Relaxed crystal structures

In7GaO12 (C2/c), relaxed in r2SCAN:
{"group": "C2/c", "cell": {"a": 14.171, "b": 10.045, "c": 10.043, "beta": 134.84}, "sites": [["In", "4a", 0, 0, 0], ["In", "4e", 0, 0.2204, 0.25], ["In", "4e", 0, 0.7093, 0.25], ["In", "8f", 0.2148, 0.2512, 0.7178], ["In", "8f", 0.2446, 0.4973, 0.5299], ["Ga", "4b", 0, 0.5, 0], ["O", "8f", 0.0841, 0.3729, 0.4545], ["O", "8f", 0.098, 0.1341, 0.7419], ["O", "8f", 0.1269, 0.3665, 0.0392], ["O", "8f", 0.1336, 0.4155, 0.7617], ["O", "8f", 0.1346, 0.1396, 0.2293], ["O", "8f", 0.1398, 0.0983, 0.5065]]}

In28Ga3AsO48 (P-1), relaxed in r2SCAN:
{"group": "P-1", "cell": {"a": 10.069, "b": 10.072, "c": 10.074, "alpha": 89.91, "beta": 89.78, "gamma": 89.91}, "sites": [["In", "1a", 0, 0, 0], ["In", "1d", 0.5, 0, 0], ["In", "1g", 0, 0.5, 0.5], ["In", "1h", 0.5, 0.5, 0.5], ["In", "2i", 0.002, 0.7514, 0.7146], ["In", "2i", 0.0028, 0.7482, 0.2141], ["In", "2i", 0.2134, 0.0019, 0.2537], ["In", "2i", 0.2141, 0.4977, 0.7559], ["In", "2i", 0.2462, 0.787, 0.4978], ["In", "2i", 0.2482, 0.2812, 0.5009], ["In", "2i", 0.2495, 0.7087, 0.0002], ["In", "2i", 0.2501, 0.2203, 0.0011], ["In", "2i", 0.2815, 0.0007, 0.7484], ["In", "2i", 0.2854, 0.4961, 0.2449], ["In", "2i", 0.4963, 0.747, 0.7867], ["In", "2i", 0.4991, 0.7472, 0.2813], ["Ga", "1b", 0, 0, 0.5], ["Ga", "1c", 0, 0.5, 0], ["Ga", "1e", 0.5, 0.5, 0], ["As", "1f", 0.5, 0, 0.5], ["O", "2i", 0.0861, 0.8664, 0.3724], ["O", "2i", 0.0874, 0.6334, 0.8728], ["O", "2i", 0.094, 0.3613, 0.6355], ["O", "2i", 0.0946, 0.1394, 0.1345], ["O", "2i", 0.1264, 0.9146, 0.6329], ["O", "2i", 0.1284, 0.5841, 0.1335], ["O", "2i", 0.1295, 0.3727, 0.9163], ["O", "2i", 0.1324, 0.0985, 0.8618], ["O", "2i", 0.1317, 0.1264, 0.4154], ["O", "2i", 0.1332, 0.4018, 0.3604], ["O", "2i", 0.1419, 0.6333, 0.598], ["O", "2i", 0.1428, 0.8651, 0.0973], ["O", "2i", 0.3562, 0.8655, 0.9039], ["O", "2i", 0.3567, 0.6322, 0.4009], ["O", "2i", 0.3639, 0.131, 0.5935], ["O", "2i", 0.3661, 0.4041, 0.6398], ["O", "2i", 0.3674, 0.0984, 0.1418], ["O", "2i", 0.3687, 0.9065, 0.3602], ["O", "2i", 0.3705, 0.3727, 0.0843], ["O", "2i", 0.3713, 0.584, 0.8672], ["O", "2i", 0.4034, 0.8602, 0.6303], ["O", "2i", 0.4043, 0.1393, 0.8674], ["O", "2i", 0.4051, 0.3584, 0.3662], ["O", "2i", 0.4124, 0.6316, 0.1259]]}

ScIn28Ga3O48 (P-1), relaxed in r2SCAN:
{"group": "P-1", "cell": {"a": 10.064, "b": 10.065, "c": 10.067, "alpha": 89.94, "beta": 89.76, "gamma": 89.96}, "sites": [["Sc", "1a", 0, 0, 0], ["In", "1b", 0, 0, 0.5], ["In", "1c", 0, 0.5, 0], ["In", "1e", 0.5, 0.5, 0], ["In", "1f", 0.5, 0, 0.5], ["In", "2i", 0.0012, 0.2517, 0.2175], ["In", "2i", 0.004, 0.2527, 0.7135], ["In", "2i", 0.2146, 0.5035, 0.2551], ["In", "2i", 0.2175, 0.9989, 0.7526], ["In", "2i", 0.2504, 0.2911, 0.4996], ["In", "2i", 0.2498, 0.7797, 0.4991], ["In", "2i", 0.2517, 0.7189, 0.9989], ["In", "2i", 0.2527, 0.212, 0.0017], ["In", "2i", 0.2858, 0.5021, 0.7442], ["In", "2i", 0.2866, 0.9983, 0.2461], ["In", "2i", 0.4974, 0.2516, 0.2858], ["In", "2i", 0.4978, 0.2486, 0.7854], ["Ga", "1d", 0.5, 0, 0], ["Ga", "1g", 0, 0.5, 0.5], ["Ga", "1h", 0.5, 0.5, 0.5], ["O", "2i", 0.0876, 0.3678, 0.3736], ["O", "2i", 0.0944, 0.1395, 0.8696], ["O", "2i", 0.0952, 0.6408, 0.1342], ["O", "2i", 0.0953, 0.8608, 0.6334], ["O", "2i", 0.1287, 0.4158, 0.6328], ["O", "2i", 0.1295, 0.6271, 0.4159], ["O", "2i", 0.1314, 0.091, 0.1395], ["O", "2i", 0.1329, 0.9013, 0.359], ["O", "2i", 0.1337, 0.5957, 0.8601], ["O", "2i", 0.1362, 0.869, 0.9088], ["O", "2i", 0.1432, 0.367, 0.0987], ["O", "2i", 0.1438, 0.1343, 0.5958], ["O", "2i", 0.3572, 0.1348, 0.4025], ["O", "2i", 0.3576, 0.3664, 0.9021], ["O", "2i", 0.3669, 0.598, 0.1396], ["O", "2i", 0.3672, 0.9016, 0.6385], ["O", "2i", 0.3692, 0.8733, 0.0847], ["O", "2i", 0.3704, 0.6272, 0.5837], ["O", "2i", 0.3717, 0.4158, 0.3664], ["O", "2i", 0.3729, 0.0852, 0.867], ["O", "2i", 0.4059, 0.6387, 0.8645], ["O", "2i", 0.4055, 0.8605, 0.3656], ["O", "2i", 0.4125, 0.3665, 0.6271], ["O", "2i", 0.4141, 0.1336, 0.1273]]}

In28Ga3AsO48 (P-1), relaxed in HSEsol:
{"group": "P-1", "cell": {"a": 9.972, "b": 9.974, "c": 9.976, "alpha": 89.9, "beta": 89.78, "gamma": 89.91}, "sites": [["In", "1a", 0, 0, 0], ["In", "1d", 0.5, 0, 0], ["In", "1g", 0, 0.5, 0.5], ["In", "1h", 0.5, 0.5, 0.5], ["In", "2i", 0.0018, 0.7514, 0.7146], ["In", "2i", 0.0026, 0.7482, 0.214], ["In", "2i", 0.2134, 0.0016, 0.2536], ["In", "2i", 0.2141, 0.4979, 0.7557], ["In", "2i", 0.2463, 0.787, 0.4979], ["In", "2i", 0.2482, 0.2813, 0.501], ["In", "2i", 0.2495, 0.7088, 0.0003], ["In", "2i", 0.2501, 0.2201, 0.0012], ["In", "2i", 0.2816, 0.0007, 0.7485], ["In", "2i", 0.2854, 0.4963, 0.2451], ["In", "2i", 0.4963, 0.7471, 0.7866], ["In", "2i", 0.4992, 0.7472, 0.2814], ["Ga", "1b", 0, 0, 0.5], ["Ga", "1c", 0, 0.5, 0], ["Ga", "1e", 0.5, 0.5, 0], ["As", "1f", 0.5, 0, 0.5], ["O", "2i", 0.0863, 0.866, 0.3725], ["O", "2i", 0.0877, 0.6337, 0.8729], ["O", "2i", 0.0942, 0.3613, 0.6353], ["O", "2i", 0.0948, 0.1394, 0.1344], ["O", "2i", 0.1263, 0.9142, 0.6332], ["O", "2i", 0.1283, 0.5845, 0.1337], ["O", "2i", 0.1299, 0.3728, 0.9159], ["O", "2i", 0.1324, 0.0985, 0.8618], ["O", "2i", 0.132, 0.1264, 0.4149], ["O", "2i", 0.1331, 0.4017, 0.3604], ["O", "2i", 0.1418, 0.6332, 0.5981], ["O", "2i", 0.1427, 0.8652, 0.0973], ["O", "2i", 0.3562, 0.8656, 0.904], ["O", "2i", 0.3568, 0.632, 0.4009], ["O", "2i", 0.3636, 0.131, 0.5938], ["O", "2i", 0.3663, 0.4041, 0.64], ["O", "2i", 0.3675, 0.0985, 0.1417], ["O", "2i", 0.3687, 0.9061, 0.3599], ["O", "2i", 0.3701, 0.3727, 0.0848], ["O", "2i", 0.3713, 0.5844, 0.867], ["O", "2i", 0.4031, 0.8599, 0.6304], ["O", "2i", 0.4041, 0.1394, 0.8675], ["O", "2i", 0.4049, 0.3584, 0.3664], ["O", "2i", 0.412, 0.6319, 0.126]]}

In28Ga3AlO48 (P-1), relaxed in r2SCAN:
{"group": "P-1", "cell": {"a": 10.031, "b": 10.033, "c": 10.039, "alpha": 90.01, "beta": 90.28, "gamma": 90.01}, "sites": [["In", "1a", 0, 0, 0], ["In", "1d", 0.5, 0, 0], ["In", "1g", 0, 0.5, 0.5], ["In", "1h", 0.5, 0.5, 0.5], ["In", "2i", 0.0034, 0.7489, 0.785], ["In", "2i", 0.0033, 0.7512, 0.2851], ["In", "2i", 0.215, 0.497, 0.2447], ["In", "2i", 0.2158, 0.0028, 0.7437], ["In", "2i", 0.2499, 0.2205, 0.0003], ["In", "2i", 0.2502, 0.7095, 0.0002], ["In", "2i", 0.2508, 0.2786, 0.5], ["In", "2i", 0.2514, 0.7921, 0.499], ["In", "2i", 0.2853, 0.4976, 0.7555], ["In", "2i", 0.2866, 0.0037, 0.2567], ["In", "2i", 0.4962, 0.7527, 0.7134], ["In", "2i", 0.497, 0.7496, 0.2159], ["Ga", "1b", 0, 0, 0.5], ["Ga", "1c", 0, 0.5, 0], ["Ga", "1e", 0.5, 0.5, 0], ["Al", "1f", 0.5, 0, 0.5], ["O", "2i", 0.0878, 0.6335, 0.1268], ["O", "2i", 0.0889, 0.8664, 0.6267], ["O", "2i", 0.0949, 0.1395, 0.8651], ["O", "2i", 0.0949, 0.36, 0.3656], ["O", "2i", 0.1279, 0.5846, 0.8663], ["O", "2i", 0.1288, 0.1272, 0.5837], ["O", "2i", 0.1289, 0.9158, 0.3661], ["O", "2i", 0.1296, 0.3729, 0.0842], ["O", "2i", 0.1335, 0.0983, 0.1403], ["O", "2i", 0.1335, 0.4016, 0.6396], ["O", "2i", 0.1446, 0.6344, 0.4018], ["O", "2i", 0.1445, 0.8662, 0.9016], ["O", "2i", 0.3559, 0.6352, 0.5977], ["O", "2i", 0.356, 0.8661, 0.0993], ["O", "2i", 0.3667, 0.098, 0.8609], ["O", "2i", 0.367, 0.4006, 0.3602], ["O", "2i", 0.3704, 0.3728, 0.9158], ["O", "2i", 0.3722, 0.5848, 0.134], ["O", "2i", 0.3737, 0.1249, 0.4204], ["O", "2i", 0.3744, 0.9203, 0.6298], ["O", "2i", 0.4057, 0.1398, 0.1355], ["O", "2i", 0.4056, 0.3611, 0.6347], ["O", "2i", 0.4122, 0.6341, 0.8727], ["O", "2i", 0.4169, 0.8703, 0.3754]]}

BiIn28Ga3O48 (P-1), relaxed in r2SCAN:
{"group": "P-1", "cell": {"a": 10.102, "b": 10.104, "c": 10.105, "alpha": 89.78, "beta": 89.88, "gamma": 89.77}, "sites": [["Bi", "1a", 0, 0, 0], ["In", "1b", 0, 0, 0.5], ["In", "1c", 0, 0.5, 0], ["In", "1e", 0.5, 0.5, 0], ["In", "1f", 0.5, 0, 0.5], ["In", "2i", 0.0021, 0.7427, 0.7764], ["In", "2i", 0.0053, 0.2547, 0.7115], ["In", "2i", 0.2143, 0.5055, 0.2546], ["In", "2i", 0.2236, 0.0021, 0.7474], ["In", "2i", 0.2496, 0.7801, 0.4971], ["In", "2i", 0.2512, 0.292, 0.4991], ["In", "2i", 0.2537, 0.7167, 0.9975], ["In", "2i", 0.258, 0.218, 0.0052], ["In", "2i", 0.2867, 0.5014, 0.7435], ["In", "2i", 0.2885, 0.9998, 0.2482], ["In", "2i", 0.498, 0.2525, 0.2868], ["In", "2i", 0.4997, 0.2482, 0.7859], ["Ga", "1d", 0.5, 0, 0], ["Ga", "1g", 0, 0.5, 0.5], ["Ga", "1h", 0.5, 0.5, 0.5], ["O", "2i", 0.0874, 0.3707, 0.3751], ["O", "2i", 0.0951, 0.6448, 0.1328], ["O", "2i", 0.0967, 0.8608, 0.629], ["O", "2i", 0.1103, 0.1502, 0.8632], ["O", "2i", 0.1293, 0.6275, 0.4154], ["O", "2i", 0.1297, 0.4165, 0.6316], ["O", "2i", 0.1317, 0.9013, 0.3551], ["O", "2i", 0.1345, 0.592, 0.8599], ["O", "2i", 0.1378, 0.1068, 0.1501], ["O", "2i", 0.1426, 0.3714, 0.1002], ["O", "2i", 0.144, 0.1349, 0.5926], ["O", "2i", 0.1468, 0.8621, 0.8925], ["O", "2i", 0.3588, 0.136, 0.4034], ["O", "2i", 0.3607, 0.3676, 0.9022], ["O", "2i", 0.365, 0.8745, 0.0853], ["O", "2i", 0.3669, 0.5981, 0.1393], ["O", "2i", 0.3684, 0.9014, 0.6359], ["O", "2i", 0.3712, 0.4165, 0.3666], ["O", "2i", 0.3705, 0.6274, 0.583], ["O", "2i", 0.377, 0.0862, 0.868], ["O", "2i", 0.4055, 0.8608, 0.3657], ["O", "2i", 0.4067, 0.6375, 0.8633], ["O", "2i", 0.413, 0.3665, 0.6275], ["O", "2i", 0.4169, 0.1341, 0.1281]]}

In28Ga3BO48 (P-1), relaxed in r2SCAN:
{"group": "P-1", "cell": {"a": 10.014, "b": 10.048, "c": 10.158, "alpha": 90.76, "beta": 90.7, "gamma": 90.74}, "sites": [["In", "1a", 0, 0, 0], ["In", "1b", 0, 0, 0.5], ["In", "1e", 0.5, 0.5, 0], ["In", "1h", 0.5, 0.5, 0.5], ["In", "2i", 0.0046, 0.7147, 0.2433], ["In", "2i", 0.0074, 0.2233, 0.2537], ["In", "2i", 0.2142, 0.2504, 0.9985], ["In", "2i", 0.2196, 0.7497, 0.4881], ["In", "2i", 0.2507, 0.5003, 0.2119], ["In", "2i", 0.2517, 0.4844, 0.7187], ["In", "2i", 0.2531, 0.9938, 0.785], ["In", "2i", 0.256, 0.0049, 0.2836], ["In", "2i", 0.2838, 0.7494, 0.998], ["In", "2i", 0.2909, 0.2443, 0.506], ["In", "2i", 0.498, 0.7188, 0.7486], ["In", "2i", 0.499, 0.7946, 0.2467], ["Ga", "1c", 0, 0.5, 0], ["Ga", "1d", 0.5, 0, 0], ["Ga", "1f", 0.5, 0, 0.5], ["B", "1g", 0, 0.5, 0.5], ["O", "2i", 0.0455, 0.5858, 0.5873], ["O", "2i", 0.0826, 0.3745, 0.1388], ["O", "2i", 0.0955, 0.1298, 0.8602], ["O", "2i", 0.0956, 0.8769, 0.357], ["O", "2i", 0.1268, 0.6323, 0.0789], ["O", "2i", 0.1334, 0.415, 0.8808], ["O", "2i", 0.1325, 0.8585, 0.9018], ["O", "2i", 0.1355, 0.1415, 0.4047], ["O", "2i", 0.1386, 0.8811, 0.6336], ["O", "2i", 0.1421, 0.1005, 0.1341], ["O", "2i", 0.1459, 0.3336, 0.6207], ["O", "2i", 0.1557, 0.6122, 0.3494], ["O", "2i", 0.3516, 0.6338, 0.6001], ["O", "2i", 0.3613, 0.3991, 0.3678], ["O", "2i", 0.3611, 0.5939, 0.8641], ["O", "2i", 0.3646, 0.0783, 0.6294], ["O", "2i", 0.3651, 0.9163, 0.1265], ["O", "2i", 0.3661, 0.36, 0.0966], ["O", "2i", 0.3721, 0.1317, 0.912], ["O", "2i", 0.3752, 0.8693, 0.4094], ["O", "2i", 0.4055, 0.6369, 0.1353], ["O", "2i", 0.4156, 0.8709, 0.8699], ["O", "2i", 0.4194, 0.1282, 0.3723], ["O", "2i", 0.4188, 0.3636, 0.6412]]}

In28Ga3BO48 (P1), no spin, relaxed in r2SCAN:
{"group": "P1", "cell": {"a": 10.028, "b": 10.009, "c": 10.154, "alpha": 90.82, "beta": 90.73, "gamma": 90.93}, "sites": [["In", "1a", 0, 0, 0], ["In", "1a", 0.0025, -0.0057, 0.4981], ["In", "1a", 0.4986, 0.4959, -0.004], ["In", "1a", 0.5045, 0.4944, 0.4971], ["In", "1a", -0.0009, 0.7135, 0.2372], ["In", "1a", 0.9953, 0.2826, 0.7539], ["In", "1a", 0.0107, 0.2262, 0.2582], ["In", "1a", 0.9948, 0.7742, 0.7457], ["In", "1a", 0.214, 0.2476, 0.9943], ["In", "1a", 0.7846, 0.7481, -0.0027], ["In", "1a", 0.2181, 0.7414, 0.4912], ["In", "1a", 0.7868, 0.2479, 0.5087], ["In", "1a", 0.25, 0.4933, 0.2082], ["In", "1a", 0.75, 0.4961, 0.786], ["In", "1a", 0.2471, 0.4823, 0.7103], ["In", "1a", 0.7507, 0.5095, 0.2782], ["In", "1a", 0.2538, 0.9923, 0.7834], ["In", "1a", 0.747, 0.0053, 0.2137], ["In", "1a", 0.2575, -0.0018, 0.2804], ["In", "1a", 0.7462, 0.9924, 0.7131], ["In", "1a", 0.2849, 0.7461, 0.9954], ["In", "1a", 0.7171, 0.2476, -0.0003], ["In", "1a", 0.2954, 0.2356, 0.5044], ["In", "1a", 0.7122, 0.7498, 0.4918], ["In", "1a", 0.499, 0.7148, 0.7453], ["In", "1a", 0.5024, 0.2773, 0.2481], ["In", "1a", 0.5009, 0.7898, 0.2446], ["In", "1a", 0.5038, 0.2021, 0.7491], ["Ga", "1a", 0.0003, 0.4962, -0.0027], ["Ga", "1a", 0.5011, -0.0034, -0.0036], ["Ga", "1a", 0.503, -0.0057, 0.4981], ["B", "1a", 0.048, 0.5116, 0.4554], ["O", "1a", 0.0717, 0.5744, 0.5789], ["O", "1a", 0.9736, 0.4033, 0.4079], ["O", "1a", 0.0846, 0.3712, 0.1322], ["O", "1a", 0.9187, 0.6231, 0.8597], ["O", "1a", 0.0949, 0.1266, 0.8598], ["O", "1a", 0.9026, 0.8697, 0.1375], ["O", "1a", 0.1004, 0.8612, 0.3552], ["O", "1a", 0.9071, 0.1174, 0.6409], ["O", "1a", 0.129, 0.6324, 0.0871], ["O", "1a", 0.8734, 0.3648, 0.9197], ["O", "1a", 0.1325, 0.4166, 0.8783], ["O", "1a", 0.8665, 0.5824, 0.115], ["O", "1a", 0.1331, 0.8554, 0.9016], ["O", "1a", 0.8684, 0.1421, 0.0996], ["O", "1a", 0.1393, 0.1309, 0.4033], ["O", "1a", 0.8678, 0.8522, 0.5928], ["O", "1a", 0.1401, 0.8795, 0.6325], ["O", "1a", 0.8654, 0.1121, 0.3658], ["O", "1a", 0.143, 0.0984, 0.1345], ["O", "1a", 0.8594, 0.8976, 0.8638], ["O", "1a", 0.1571, 0.3115, 0.6305], ["O", "1a", 0.858, 0.6592, 0.3778], ["O", "1a", 0.1324, 0.5807, 0.3603], ["O", "1a", 0.8425, 0.3811, 0.6517], ["O", "1a", 0.3582, 0.6295, 0.5941], ["O", "1a", 0.6515, 0.3602, 0.3956], ["O", "1a", 0.3604, 0.3964, 0.3641], ["O", "1a", 0.6415, 0.597, 0.6299], ["O", "1a", 0.3595, 0.5905, 0.86], ["O", "1a", 0.6381, 0.4037, 0.1326], ["O", "1a", 0.37, 0.0703, 0.6269], ["O", "1a", 0.6365, 0.9166, 0.3684], ["O", "1a", 0.3669, 0.9117, 0.1237], ["O", "1a", 0.6361, 0.0798, 0.8708], ["O", "1a", 0.3669, 0.3549, 0.0933], ["O", "1a", 0.6333, 0.6366, 0.9007], ["O", "1a", 0.3732, 0.1291, 0.9086], ["O", "1a", 0.6282, 0.8646, 0.0858], ["O", "1a", 0.3743, 0.8604, 0.4064], ["O", "1a", 0.6284, 0.1272, 0.5867], ["O", "1a", 0.4027, 0.6313, 0.1356], ["O", "1a", 0.5948, 0.3596, 0.8628], ["O", "1a", 0.4163, 0.8673, 0.867], ["O", "1a", 0.5849, 0.1254, 0.1272], ["O", "1a", 0.4219, 0.1224, 0.3691], ["O", "1a", 0.5842, 0.867, 0.625], ["O", "1a", 0.4226, 0.3599, 0.6359], ["O", "1a", 0.585, 0.6311, 0.355]]}

In28Ga3SbO48 (P-1), relaxed in r2SCAN:
{"group": "P-1", "cell": {"a": 10.092, "b": 10.095, "c": 10.096, "alpha": 89.83, "beta": 89.83, "gamma": 89.86}, "sites": [["In", "1a", 0, 0, 0], ["In", "1d", 0.5, 0, 0], ["In", "1g", 0, 0.5, 0.5], ["In", "1h", 0.5, 0.5, 0.5], ["In", "2i", 0.0012, 0.7513, 0.7147], ["In", "2i", 0.0028, 0.7476, 0.2135], ["In", "2i", 0.2122, 0.0014, 0.2525], ["In", "2i", 0.2137, 0.4977, 0.7564], ["In", "2i", 0.2433, 0.7839, 0.4962], ["In", "2i", 0.2469, 0.2824, 0.5013], ["In", "2i", 0.249, 0.7083, 0.0001], ["In", "2i", 0.25, 0.2203, 0.002], ["In", "2i", 0.2783, 0.9993, 0.7513], ["In", "2i", 0.2852, 0.4953, 0.2449], ["In", "2i", 0.496, 0.7458, 0.7878], ["In", "2i", 0.4995, 0.2559, 0.7219], ["Ga", "1b", 0, 0, 0.5], ["Ga", "1c", 0, 0.5, 0], ["Ga", "1e", 0.5, 0.5, 0], ["Sb", "1f", 0.5, 0, 0.5], ["O", "2i", 0.0851, 0.8663, 0.3719], ["O", "2i", 0.0873, 0.6332, 0.8726], ["O", "2i", 0.0944, 0.1394, 0.1344], ["O", "2i", 0.0936, 0.3617, 0.636], ["O", "2i", 0.1254, 0.9138, 0.6323], ["O", "2i", 0.1293, 0.3727, 0.9167], ["O", "2i", 0.1286, 0.5839, 0.1332], ["O", "2i", 0.1316, 0.0988, 0.8629], ["O", "2i", 0.1328, 0.126, 0.4151], ["O", "2i", 0.1331, 0.4019, 0.3605], ["O", "2i", 0.1406, 0.6325, 0.5982], ["O", "2i", 0.1424, 0.8646, 0.0969], ["O", "2i", 0.3563, 0.865, 0.9048], ["O", "2i", 0.357, 0.6311, 0.3999], ["O", "2i", 0.3601, 0.1329, 0.5985], ["O", "2i", 0.3657, 0.4052, 0.6399], ["O", "2i", 0.367, 0.9019, 0.3568], ["O", "2i", 0.3677, 0.0985, 0.1429], ["O", "2i", 0.3704, 0.3726, 0.0843], ["O", "2i", 0.3709, 0.5836, 0.8676], ["O", "2i", 0.3987, 0.8568, 0.6319], ["O", "2i", 0.4035, 0.139, 0.8684], ["O", "2i", 0.405, 0.3572, 0.3666], ["O", "2i", 0.4123, 0.6304, 0.1249]]}

BiIn28Ga3O48 (P-1), no spin, relaxed in r2SCAN:
{"group": "P-1", "cell": {"a": 10.102, "b": 10.104, "c": 10.105, "alpha": 89.78, "beta": 89.88, "gamma": 89.78}, "sites": [["Bi", "1a", 0, 0, 0], ["In", "1b", 0, 0, 0.5], ["In", "1c", 0, 0.5, 0], ["In", "1e", 0.5, 0.5, 0], ["In", "1f", 0.5, 0, 0.5], ["In", "2i", 0.0021, 0.7427, 0.7764], ["In", "2i", 0.0053, 0.2547, 0.7115], ["In", "2i", 0.2143, 0.5056, 0.2546], ["In", "2i", 0.2236, 0.0021, 0.7474], ["In", "2i", 0.2496, 0.7801, 0.4971], ["In", "2i", 0.2512, 0.292, 0.4991], ["In", "2i", 0.2537, 0.7167, 0.9975], ["In", "2i", 0.258, 0.218, 0.0052], ["In", "2i", 0.2867, 0.5015, 0.7435], ["In", "2i", 0.2885, 0.9998, 0.2482], ["In", "2i", 0.4979, 0.2526, 0.2868], ["In", "2i", 0.4997, 0.2482, 0.7859], ["Ga", "1d", 0.5, 0, 0], ["Ga", "1g", 0, 0.5, 0.5], ["Ga", "1h", 0.5, 0.5, 0.5], ["O", "2i", 0.0874, 0.3707, 0.3751], ["O", "2i", 0.0951, 0.6448, 0.1328], ["O", "2i", 0.0967, 0.8609, 0.629], ["O", "2i", 0.1103, 0.1502, 0.8632], ["O", "2i", 0.1293, 0.6275, 0.4154], ["O", "2i", 0.1297, 0.4165, 0.6316], ["O", "2i", 0.1317, 0.9013, 0.3551], ["O", "2i", 0.1345, 0.592, 0.8599], ["O", "2i", 0.1378, 0.1068, 0.1501], ["O", "2i", 0.1426, 0.3714, 0.1002], ["O", "2i", 0.144, 0.1349, 0.5925], ["O", "2i", 0.1468, 0.8621, 0.8925], ["O", "2i", 0.3588, 0.136, 0.4034], ["O", "2i", 0.3608, 0.3676, 0.9022], ["O", "2i", 0.365, 0.8745, 0.0853], ["O", "2i", 0.3669, 0.5981, 0.1393], ["O", "2i", 0.3684, 0.9014, 0.6359], ["O", "2i", 0.3712, 0.4165, 0.3666], ["O", "2i", 0.3705, 0.6274, 0.583], ["O", "2i", 0.377, 0.0862, 0.8681], ["O", "2i", 0.4056, 0.8608, 0.3657], ["O", "2i", 0.4067, 0.6375, 0.8633], ["O", "2i", 0.413, 0.3665, 0.6275], ["O", "2i", 0.4169, 0.1341, 0.1282]]}
